Relaxed crystal structures

AlMo2O6 (P42/mnm), no spin, relaxed in r2SCAN:
{"group": "P4_2/mnm", "cell": {"a": 4.643, "c": 8.498}, "sites": [["Al", "2a", 0, 0, 0], ["Mo", "4e", 0, 0, 0.3511], ["O", "4f", 0.2737, 0.2737, 0], ["O", "8j", 0.2976, 0.2976, 0.3358]]}

Pr2Mo4O15 (P-1), relaxed in r2SCAN:
{"group": "P-1", "cell": {"a": 7.326, "b": 7.558, "c": 11.973, "alpha": 88.6, "beta": 82.35, "gamma": 85.54}, "sites": [["Pr", "2i", 0.1794, 0.0964, 0.2232], ["Pr", "2i", 0.2716, 0.6011, 0.7787], ["Mo", "2i", 0.0687, 0.7556, 0.4772], ["Mo", "2i", 0.218, 0.5803, 0.1268], ["Mo", "2i", 0.2704, 0.0832, 0.8726], ["Mo", "2i", 0.4092, 0.3302, 0.4644], ["O", "2i", 0.0679, 0.4101, 0.1811], ["O", "2i", 0.0885, 0.7446, 0.6227], ["O", "2i", 0.1299, 0.9544, 0.4077], ["O", "2i", 0.1477, 0.9153, 0.8157], ["O", "2i", 0.154, 0.7863, 0.191], ["O", "2i", 0.1696, 0.2767, 0.5438], ["O", "2i", 0.2018, 0.5762, 0.4142], ["O", "2i", 0.2007, 0.1062, 0.0173], ["O", "2i", 0.2099, 0.6102, 0.9823], ["O", "2i", 0.2362, 0.2912, 0.8063], ["O", "2i", 0.391, 0.2486, 0.3288], ["O", "2i", 0.4138, 0.5097, 0.5945], ["O", "2i", 0.4429, 0.5038, 0.1478], ["O", "2i", 0.4552, 0.8285, 0.4793], ["O", "2i", 0.4959, -0.0065, 0.1502]]}

La2Mo4O15 (P-1), no spin, relaxed in r2SCAN:
{"group": "P-1", "cell": {"a": 7.377, "b": 7.575, "c": 12.05, "alpha": 88.69, "beta": 81.94, "gamma": 86.12}, "sites": [["La", "2i", 0.1807, 0.0969, 0.2232], ["La", "2i", 0.2801, 0.6039, 0.7789], ["Mo", "2i", 0.072, 0.7548, 0.4767], ["Mo", "2i", 0.2149, 0.5795, 0.126], ["Mo", "2i", 0.2714, 0.0841, 0.873], ["Mo", "2i", 0.406, 0.3304, 0.4674], ["O", "2i", 0.0636, 0.412, 0.1821], ["O", "2i", 0.0912, 0.7476, 0.6208], ["O", "2i", 0.1342, 0.9541, 0.4085], ["O", "2i", 0.1462, 0.919, 0.8165], ["O", "2i", 0.1557, 0.7848, 0.1911], ["O", "2i", 0.1649, 0.2797, 0.5437], ["O", "2i", 0.2057, 0.5773, 0.4141], ["O", "2i", 0.2004, 0.1094, 0.0168], ["O", "2i", 0.2051, 0.6101, 0.9825], ["O", "2i", 0.2448, 0.291, 0.8057], ["O", "2i", 0.395, 0.2508, 0.3308], ["O", "2i", 0.411, 0.5129, 0.5927], ["O", "2i", 0.4377, 0.5002, 0.1441], ["O", "2i", 0.4655, 0.8284, 0.4746], ["O", "2i", 0.4985, -0.0016, 0.1486]]}
